Relaxed surfaces of KF (Fm-3m)

Miller indices refer to the conventional cell with roughly a = 5.3 Å. A slab's termination, or an adsorbate's site, needn't be the most stable one. Unless it was free, the lattice is the bulk crystal's, which may come from another functional.

A (111) slab with K beyond the crystal's formula (4 F and 5 K atoms, net moment 0.2 μB), relaxed in r2SCAN:
9
Lattice="3.7583 0 0 -1.8791 3.2547 0 0 0 27.8344" pbc="T T F"
K 0 0 7.728
F 1.879 1.085 9.286
K 0 2.17 10.844
F 0 0 12.381
K 1.879 1.085 13.917
F 0 2.17 15.454
K 0 0 16.99
F 1.879 1.085 18.549
K 0 2.17 20.106

A (111) slab with K2 beyond the crystal's formula (8 F and 10 K atoms, net moment 0.4 μB), relaxed in r2SCAN:
18
Lattice="3.7583 0 0 0 6.5095 0 0 0 30.903" pbc="T T F"
K 0 0.879 7.648
F 1.879 1.025 9.423
K 0 2.143 10.842
K 1.879 5.447 10.826
F 1.879 3.273 12.371
F 0 6.489 12.377
K 1.879 1.085 13.91
K 0 4.337 13.922
F 0 2.17 15.452
F 1.879 5.425 15.452
K 0 0.002 16.982
K 1.879 3.255 16.993
F 1.879 1.067 18.532
F 0 4.36 18.526
K 0 2.197 20.061
K 1.879 5.402 20.077
F 1.879 3.315 21.48
K 0 3.461 23.255

A (111) slab with K4 beyond the crystal's formula (6 F and 10 K atoms), relaxed in r2SCAN:
16
Lattice="3.7583 0 0 0 6.5095 0 0 0 30.903" pbc="T T F"
K 0 5.534 6.89
K 0 2.176 10.665
K 1.879 5.436 10.934
F 1.879 3.233 12.327
F 0 0.026 12.389
K 1.879 1.104 13.908
K 0 4.323 13.919
F 0 2.17 15.452
F 1.879 5.425 15.452
K 0 0.016 16.984
K 1.879 3.235 16.995
F 0 4.313 18.514
F 1.879 1.107 18.576
K 1.879 5.413 19.969
K 0 2.164 20.238
K 0 5.315 24.013

A (111) slab (8 F and 8 K atoms), relaxed in r2SCAN:
16
Lattice="3.7583 0 0 0 6.5095 0 0 0 27.8344" pbc="T T F"
K 0 6.413 8.082
F 1.879 0.946 9.222
F 0 4.458 9.424
K 0 2.238 10.732
K 1.879 5.388 10.955
F 0 0.042 12.393
F 1.879 3.216 12.37
K 1.879 1.105 13.91
K 0 4.319 13.924
F 1.879 5.382 15.442
F 0 2.208 15.465
K 0 0.037 16.879
K 1.879 3.186 17.103
F 1.879 0.967 18.411
F 0 4.479 18.612
K 1.879 5.521 19.753

A (111) slab with F4 beyond the crystal's formula (10 F and 6 K atoms), relaxed in r2SCAN:
16
Lattice="3.7583 0 0 0 6.5095 0 0 0 27.8344" pbc="T T F"
F 3.545 2.4 8.258
K 1.666 4.029 9.255
F 2.762 1.676 9.538
F 1.859 1.012 10.901
F 3.591 4.346 10.938
K 3.704 2.186 12.335
K 1.753 5.409 12.421
F 3.641 0 13.917
F 1.817 3.255 13.917
K 1.753 1.101 15.414
K 3.704 4.323 15.499
F 3.591 2.164 16.896
F 1.859 5.498 16.933
F 2.762 4.833 18.296
K 1.666 2.481 18.579
F 3.545 4.11 19.577

A (111) slab with F beyond the crystal's formula (5 F and 4 K atoms, net moment 1 μB), relaxed in r2SCAN:
9
Lattice="3.7583 0 0 -1.8791 3.2547 0 0 0 27.8344" pbc="T T F"
F 0 2.17 8.011
K 0 0 9.27
F 1.879 1.085 10.861
K 0 2.17 12.375
F 0 0 13.917
K 1.879 1.085 15.459
F 0 2.17 16.974
K 0 0 18.564
F 1.879 1.085 19.823

A (111) slab with K3 beyond the crystal's formula (3 F and 6 K atoms), relaxed in r2SCAN:
9
Lattice="3.7583 0 0 -1.8791 3.2547 0 0 0 30.903" pbc="T T F"
K 0 0 6.565
K 0 2.17 10.808
F 0 0 12.363
K 1.879 1.085 13.914
F 0 2.17 15.452
K 0 0 16.989
F 1.879 1.085 18.54
K 0 2.17 20.095
K 1.879 1.085 24.338

A (111) slab with K3 beyond the crystal's formula (3 F and 6 K atoms), relaxed in r2SCAN:
9
Lattice="3.7583 0 0 -1.8791 3.2547 0 0 0 30.903" pbc="T T F"
K 0 0 6.659
K 0 2.17 10.807
F 0 0 12.361
K 1.879 1.085 13.914
F 0 2.17 15.452
K 0 0 16.989
F 1.879 1.085 18.542
K 0 2.17 20.096
K 1.879 1.085 24.244
